Relaxed surfaces of SrNb2O6 (Amm2)

Miller indices refer to the conventional cell with roughly a = 8.0 Å, b = 5.6 Å, c = 5.6 Å. A slab's termination, or an adsorbate's site, needn't be the most stable one. Unless it was free, the lattice is the bulk crystal's, which may come from another functional.

A (100) slab (8 Nb, 24 O and 4 Sr atoms), relaxed in r2SCAN:
36
Lattice="5.5895 0 0 0 5.5994 0 0 0 31.293" pbc="T T F"
O 0 2.812 7.482
Nb 0 2.752 9.177
O 1.409 1.303 9.58
O 4.181 1.303 9.58
O 1.415 4.133 9.683
O 4.174 4.133 9.683
Nb 2.795 5.549 9.727
Sr 2.795 2.75 11.562
Sr 0 5.591 11.567
O 2.795 5.595 11.562
O 0 2.617 11.669
O 1.422 4.121 13.426
O 4.167 4.121 13.426
O 1.412 1.277 13.518
O 4.177 1.277 13.518
Nb 0 2.829 13.553
Nb 2.795 0.021 13.892
O 0 2.705 15.585
O 2.795 5.505 15.708
Nb 0 2.821 17.401
Nb 2.795 0.029 17.74
O 1.382 4.077 17.775
O 4.207 4.077 17.775
O 1.373 1.322 17.867
O 4.217 1.322 17.867
O 2.795 5.417 19.624
O 0 2.796 19.731
Sr 2.795 2.791 19.726
Sr 0 5.55 19.731
O 1.379 1.333 21.61
O 4.21 1.333 21.61
Nb 0 2.749 21.566
O 1.386 4.103 21.713
O 4.203 4.103 21.713
Nb 2.795 5.552 22.116
O 2.795 0.013 23.811

A (100) slab (16 Nb, 48 O and 8 Sr atoms), relaxed in HSE06+D4 with the first 38 atoms held:
72
Lattice="5.5895 5.5994 0 -5.5895 5.5994 0 0 0 31.293" pbc="T T F"
O 0 2.812 6.232
O 0 8.412 6.232
Nb 0 2.752 7.927
Nb 0 8.352 7.927
O -4.181 6.903 8.33
O -1.409 6.903 8.33
O 1.409 6.903 8.33
O 4.181 6.903 8.33
O -1.415 4.133 8.433
O 1.415 4.133 8.433
O -1.415 9.733 8.433
O 1.415 9.733 8.433
Nb -2.795 5.549 8.477
Nb 2.795 5.549 8.477
O -2.795 5.595 10.312
Sr 0 5.591 10.317
O 2.795 5.595 10.312
Sr -2.795 8.349 10.312
Sr 2.795 8.349 10.312
Sr 0 11.19 10.317
O 0 2.617 10.419
O 0 8.216 10.419
O -1.422 4.121 12.176
O 1.422 4.121 12.176
O -1.422 9.721 12.176
O 1.422 9.721 12.176
Nb 0 2.829 12.303
O -4.177 6.876 12.268
O -1.412 6.876 12.268
O 1.412 6.876 12.268
O 4.177 6.876 12.268
Nb 0 8.428 12.303
Nb -2.795 5.621 12.642
Nb 2.795 5.621 12.642
O 0 2.705 14.335
O 0 8.305 14.335
O -2.795 5.505 14.458
O 2.795 5.505 14.458
Nb 0 2.858 16.136
Nb 0 8.457 16.136
O -1.377 4.092 16.493
O 1.377 4.092 16.493
Nb -2.795 5.669 16.463
Nb 2.795 5.669 16.463
O -1.377 9.692 16.493
O 1.377 9.692 16.493
O -4.209 6.935 16.588
O -1.38 6.935 16.588
O 1.38 6.935 16.588
O 4.209 6.935 16.588
O -2.795 5.422 18.324
O 2.795 5.422 18.324
Sr -2.795 2.824 18.423
O 0 2.804 18.427
Sr 2.795 2.824 18.423
Sr 0 5.573 18.428
O 0 8.404 18.427
Sr 0 11.172 18.428
Nb 0 2.77 20.245
Nb 0 8.37 20.245
O -4.214 6.948 20.284
O -1.375 6.948 20.284
O 1.375 6.948 20.284
O 4.214 6.948 20.284
O -1.383 4.111 20.382
O 1.383 4.111 20.382
O -1.383 9.71 20.382
O 1.383 9.71 20.382
Nb -2.795 5.576 20.769
Nb 2.795 5.576 20.769
O -2.795 5.624 22.45
O 2.795 5.624 22.45
